Relaxed structures: Fm-3m TiN(100) on Pnma BaBr2(001)

14 cells of TiN(100) on 3 of BaBr2(001), with [012] along [1-10]; the film is strained by +1.5% and −4.1% in the plane and +0.6% along its normal. The learned potential PET-MAD placed the film on the substrate, for up to three pairs of terminations. DFT then relaxed up to 6 Å on each side of the interface, with the rest of the substrate held and the rest of the film rigid, and the same atoms of each slab alone.

The interface (24 Ba, 48 Br, 84 N and 84 Ti atoms), relaxed in r2SCAN+rVV10:
240
Lattice="4.9392 8.2412 0 -9.8784 8.2412 0 0 0 44.8" pbc="T T F"
Br -6.178 8.108 6.662
Br -1.239 8.108 6.662
Br 3.7 8.108 6.662
Br 1.228 2.95 7.432
Ba -3.71 6.218 7.419
Ba 1.229 6.218 7.419
Br -3.711 11.191 7.432
Br 1.228 11.191 7.432
Ba -3.71 14.459 7.419
Br -6.177 5.208 9.121
Br -1.238 5.208 9.121
Br -6.177 13.449 9.121
Ba -1.247 2.001 9.399
Ba -6.186 10.242 9.399
Ba -1.247 10.242 9.399
Br -8.649 8 10.094
Br -3.71 8 10.094
Br 1.23 8 10.094
Br -3.704 3.889 11.643
Br 1.235 3.889 11.643
Br -3.704 12.13 11.643
Ba -6.174 6.171 12.159
Ba -1.235 6.171 12.159
Ba -6.174 14.412 12.159
Br -1.235 1.186 12.644
Br -6.174 9.427 12.644
Br -1.235 9.427 12.644
Br -3.704 7.056 14.029
Br 1.235 7.056 14.029
Br -3.704 15.297 14.029
Ba 1.235 2.07 14.514
Ba -3.704 10.311 14.514
Ba 1.235 10.311 14.514
Br -1.235 4.352 15.029
Br -6.174 12.593 15.029
Br -1.235 12.593 15.029
Br -6.174 8.473 16.605
Br -1.235 8.473 16.605
Br 3.704 8.473 16.605
Ba -3.704 6.191 17.12
Ba 1.235 6.191 17.12
Ba -3.704 14.432 17.12
Br 1.235 2.935 17.606
Br -3.704 11.176 17.606
Br 1.235 11.176 17.606
Br -6.174 5.306 18.991
Br -1.235 5.306 18.991
Br -6.174 13.547 18.991
Ba -1.235 2.051 19.476
Ba -6.174 10.292 19.476
Ba -1.235 10.292 19.476
Br -8.644 8.01 19.991
Br -3.704 8.01 19.991
Br 1.235 8.01 19.991
Br -3.709 3.85 21.469
Br 1.271 3.894 21.482
Br -3.73 12.141 21.544
Ba -6.183 6.15 22.144
Ba -1.231 6.205 22.075
Ba -6.174 14.419 22.132
Br -1.175 1.08 22.535
Br -6.188 9.339 22.544
Br -1.258 9.351 22.526
Br -3.723 6.999 24.124
Ba 1.261 10.299 24.236
Ba 1.252 2.128 24.286
Br 1.21 7.119 24.256
Ba -3.714 10.294 24.314
Br -3.63 15.249 24.374
Br -1.175 4.184 24.534
Br -1.212 12.246 24.681
Br -6.234 12.46 24.697
N 1.275 3.226 27.339
N -0.114 9.732 27.341
N -2.969 10.314 27.307
N -4.342 4.435 27.443
N 1.995 6.19 27.448
N -0.837 6.779 27.429
N -6.468 7.968 27.423
N -9.299 8.569 27.408
N 2.697 9.156 27.362
N -5.764 10.881 27.446
N -1.549 3.83 27.53
N -3.651 7.376 27.466
Ti 0.934 7.934 27.548
Ti -1.18 11.524 27.517
Ti -6.818 12.671 27.524
N -2.252 13.276 27.482
N -5.059 13.857 27.471
Ti -3.303 15.033 27.536
Ti -0.495 2.074 27.622
Ti 0.215 5.01 27.561
Ti -2.596 5.61 27.59
Ti -5.41 6.2 27.585
Ti 3.757 7.374 27.578
Ti -1.891 8.533 27.574
Ti -4.725 9.11 27.628
Ti -7.524 9.714 27.629
Ti -4.012 12.108 27.613
Ti 1.649 10.926 27.65
N -0.48 2.074 29.588
Ti 1.292 3.262 29.597
Ti -1.53 3.852 29.64
Ti -4.373 4.429 29.617
N 0.231 5.02 29.566
N -2.595 5.609 29.582
N -5.416 6.198 29.577
Ti 1.992 6.182 29.597
Ti -0.82 6.786 29.605
Ti -3.647 7.37 29.627
N 3.751 7.373 29.567
Ti -6.483 7.95 29.625
N 0.933 7.96 29.553
Ti -9.299 8.545 29.615
N -1.887 8.55 29.558
N -4.709 9.141 29.589
Ti 2.687 9.129 29.611
N -7.533 9.728 29.588
Ti -0.133 9.731 29.584
Ti -2.933 10.325 29.583
Ti -5.77 10.914 29.616
N 1.637 10.906 29.6
N -1.184 11.497 29.555
N -4.004 12.086 29.583
N -6.826 12.673 29.562
Ti -2.241 13.264 29.608
Ti -5.069 13.854 29.61
N -3.304 15.024 29.562
Ti -0.478 2.074 31.678
N 1.286 3.254 31.724
N -1.536 3.842 31.743
N -4.359 4.43 31.732
Ti 0.229 5.019 31.67
Ti -2.591 5.612 31.677
Ti -5.415 6.194 31.674
N 1.992 6.197 31.725
N -0.829 6.788 31.726
N -3.651 7.376 31.735
Ti 3.757 7.374 31.667
N -6.475 7.962 31.733
Ti 0.933 7.961 31.661
N -9.298 8.551 31.73
Ti -1.886 8.557 31.666
Ti -4.712 9.138 31.678
N 2.696 9.138 31.727
Ti -7.533 9.731 31.678
N -0.125 9.727 31.718
N -2.947 10.319 31.718
N -5.77 10.907 31.732
Ti 1.635 10.903 31.681
Ti -1.185 11.492 31.661
Ti -4.007 12.083 31.672
Ti -6.829 12.671 31.665
N -2.242 13.26 31.731
N -5.064 13.85 31.731
Ti -3.298 15.03 31.671
N -0.476 2.076 33.81
Ti 1.286 3.254 33.84
Ti -1.536 3.843 33.84
Ti -4.358 4.432 33.84
N 0.23 5.019 33.81
N -2.593 5.608 33.81
N -5.415 6.196 33.81
Ti 1.992 6.198 33.84
Ti -0.83 6.786 33.84
Ti -3.653 7.375 33.84
N 3.758 7.374 33.81
Ti -6.475 7.963 33.84
N 0.935 7.962 33.81
Ti -9.298 8.552 33.84
N -1.887 8.551 33.81
N -4.709 9.14 33.81
Ti 2.698 9.141 33.84
N -7.532 9.728 33.81
Ti -0.125 9.73 33.84
Ti -2.947 10.318 33.84
Ti -5.77 10.907 33.84
N 1.641 10.906 33.81
N -1.181 11.494 33.81
N -4.004 12.083 33.81
N -6.826 12.672 33.81
Ti -2.242 13.261 33.84
Ti -5.064 13.85 33.84
N -3.298 15.026 33.81
Ti -0.478 2.076 35.929
N 1.289 3.253 35.949
N -1.534 3.842 35.949
N -4.356 4.43 35.949
Ti 0.228 5.019 35.929
Ti -2.594 5.608 35.929
Ti -5.417 6.196 35.929
N 1.994 6.196 35.949
N -0.828 6.785 35.949
N -3.651 7.373 35.949
Ti 3.756 7.374 35.929
N -6.473 7.962 35.949
Ti 0.934 7.962 35.929
N -9.295 8.551 35.949
Ti -1.889 8.551 35.929
Ti -4.711 9.14 35.929
N 2.7 9.139 35.949
Ti -7.534 9.728 35.929
N -0.123 9.728 35.949
N -2.945 10.317 35.949
N -5.767 10.905 35.949
Ti 1.639 10.905 35.929
Ti -1.183 11.494 35.929
Ti -4.006 12.083 35.929
Ti -6.828 12.671 35.929
N -2.24 13.26 35.949
N -5.062 13.849 35.949
Ti -3.3 15.026 35.929
Ti 1.288 3.253 37.942
Ti -1.535 3.842 37.942
Ti -4.357 4.43 37.942
Ti 1.994 6.196 37.942
Ti -0.829 6.785 37.942
Ti -3.651 7.374 37.942
Ti -6.474 7.962 37.942
Ti -9.296 8.551 37.942
Ti 2.699 9.139 37.942
Ti -0.123 9.728 37.942
Ti -2.946 10.317 37.942
Ti -5.768 10.905 37.942
Ti -2.24 13.26 37.942
Ti -5.062 13.849 37.942
N -0.475 2.077 38.138
N 0.231 5.021 38.138
N -2.592 5.609 38.138
N -5.414 6.198 38.138
N 3.759 7.375 38.138
N 0.936 7.964 38.138
N -1.886 8.553 38.138
N -4.708 9.141 38.138
N -7.531 9.73 38.138
N 1.642 10.907 38.138
N -1.18 11.496 38.138
N -4.003 12.085 38.138
N -6.825 12.673 38.138
N -3.297 15.028 38.138

The strained slab of Fm-3m TiN(100) alone (84 N and 84 Ti atoms), relaxed in r2SCAN+rVV10:
168
Lattice="4.9392 8.2412 0 -9.8784 8.2412 0 0 0 24" pbc="T T F"
N 1.287 3.26 6.649
N -1.535 3.849 6.649
N -4.358 4.437 6.649
N 1.993 6.203 6.649
N -0.83 6.792 6.649
N -3.652 7.381 6.649
N -6.474 7.969 6.649
N -9.297 8.558 6.649
N 2.698 9.147 6.649
N -0.124 9.735 6.649
N -2.946 10.324 6.649
N -5.769 10.913 6.649
N -2.241 13.267 6.649
N -5.063 13.856 6.649
Ti -0.477 2.083 6.832
Ti 0.229 5.026 6.832
Ti -2.594 5.615 6.832
Ti -5.416 6.204 6.832
Ti 3.757 7.381 6.832
Ti 0.935 7.969 6.832
Ti -1.888 8.558 6.832
Ti -4.71 9.147 6.832
Ti -7.533 9.736 6.832
Ti 1.64 10.913 6.832
Ti -1.182 11.501 6.832
Ti -4.005 12.09 6.832
Ti -6.827 12.679 6.832
Ti -3.299 15.033 6.832
N -0.476 2.083 8.811
N 0.229 5.026 8.812
N -2.593 5.615 8.812
N -5.416 6.204 8.812
N 3.757 7.381 8.812
N 0.935 7.97 8.812
N -1.888 8.558 8.812
N -4.71 9.147 8.812
N -7.532 9.736 8.812
N 1.64 10.913 8.812
N -1.182 11.502 8.812
N -4.005 12.09 8.812
N -6.827 12.679 8.811
N -3.299 15.034 8.812
Ti 1.288 3.261 8.854
Ti -1.535 3.849 8.854
Ti -4.357 4.438 8.854
Ti 1.993 6.204 8.854
Ti -0.829 6.793 8.854
Ti -3.652 7.381 8.854
Ti -6.474 7.969 8.854
Ti -9.297 8.559 8.854
Ti 2.699 9.147 8.854
Ti -0.124 9.736 8.854
Ti -2.946 10.325 8.854
Ti -5.768 10.913 8.854
Ti -2.24 13.268 8.854
Ti -5.063 13.856 8.854
Ti -0.476 2.083 10.905
Ti 0.23 5.027 10.905
Ti -2.593 5.615 10.905
Ti -5.415 6.204 10.905
Ti 3.758 7.381 10.905
Ti 0.935 7.97 10.905
Ti -1.887 8.558 10.905
Ti -4.709 9.147 10.905
Ti -7.532 9.736 10.905
Ti 1.641 10.913 10.905
Ti -1.182 11.502 10.905
Ti -4.004 12.09 10.905
Ti -6.826 12.679 10.905
Ti -3.298 15.034 10.905
N 1.288 3.261 10.97
N -1.534 3.849 10.97
N -4.357 4.438 10.97
N 1.994 6.204 10.97
N -0.829 6.793 10.97
N -3.651 7.381 10.97
N -6.474 7.97 10.97
N -9.296 8.558 10.97
N 2.699 9.147 10.97
N -0.123 9.736 10.97
N -2.946 10.324 10.97
N -5.768 10.913 10.97
N -2.24 13.268 10.97
N -5.062 13.856 10.97
N -0.475 2.083 13.049
N 0.231 5.026 13.049
N -2.592 5.615 13.049
N -5.414 6.204 13.049
N 3.759 7.381 13.049
N 0.936 7.97 13.049
N -1.886 8.558 13.049
N -4.709 9.147 13.049
N -7.531 9.735 13.049
N 1.642 10.913 13.049
N -1.181 11.501 13.049
N -4.003 12.09 13.049
N -6.825 12.679 13.049
N -3.297 15.033 13.049
Ti 1.287 3.261 13.079
Ti -1.535 3.85 13.079
Ti -4.358 4.439 13.079
Ti 1.993 6.205 13.079
Ti -0.83 6.793 13.079
Ti -3.652 7.382 13.079
Ti -6.474 7.971 13.079
Ti -9.297 8.559 13.079
Ti 2.698 9.148 13.079
Ti -0.124 9.737 13.079
Ti -2.946 10.325 13.079
Ti -5.769 10.914 13.079
Ti -2.241 13.268 13.079
Ti -5.063 13.857 13.079
Ti -0.477 2.083 15.168
N 1.289 3.26 15.188
N -1.533 3.849 15.188
N -4.355 4.437 15.188
Ti 0.229 5.026 15.168
Ti -2.594 5.615 15.168
Ti -5.416 6.203 15.168
N 1.995 6.203 15.188
N -0.827 6.792 15.188
N -3.65 7.38 15.188
Ti 3.757 7.381 15.168
N -6.472 7.969 15.188
Ti 0.934 7.969 15.168
N -9.295 8.558 15.188
Ti -1.888 8.558 15.168
Ti -4.71 9.147 15.168
N 2.701 9.147 15.188
Ti -7.533 9.735 15.168
N -0.122 9.735 15.188
N -2.944 10.324 15.188
N -5.767 10.912 15.188
Ti 1.64 10.913 15.168
Ti -1.182 11.501 15.168
Ti -4.005 12.09 15.168
Ti -6.827 12.679 15.168
N -2.239 13.267 15.188
N -5.061 13.856 15.188
Ti -3.299 15.033 15.168
Ti 1.289 3.26 17.181
Ti -1.534 3.849 17.181
Ti -4.356 4.437 17.181
Ti 1.994 6.203 17.181
Ti -0.828 6.792 17.181
Ti -3.65 7.381 17.181
Ti -6.473 7.969 17.181
Ti -9.295 8.558 17.181
Ti 2.7 9.147 17.181
Ti -0.122 9.735 17.181
Ti -2.945 10.324 17.181
Ti -5.767 10.913 17.181
Ti -2.239 13.267 17.181
Ti -5.062 13.856 17.181
N -0.474 2.084 17.377
N 0.232 5.028 17.377
N -2.591 5.616 17.377
N -5.413 6.205 17.377
N 3.76 7.382 17.377
N 0.937 7.971 17.377
N -1.885 8.56 17.377
N -4.708 9.148 17.377
N -7.53 9.737 17.377
N 1.643 10.914 17.377
N -1.18 11.503 17.377
N -4.002 12.092 17.377
N -6.824 12.68 17.377
N -3.296 15.035 17.377
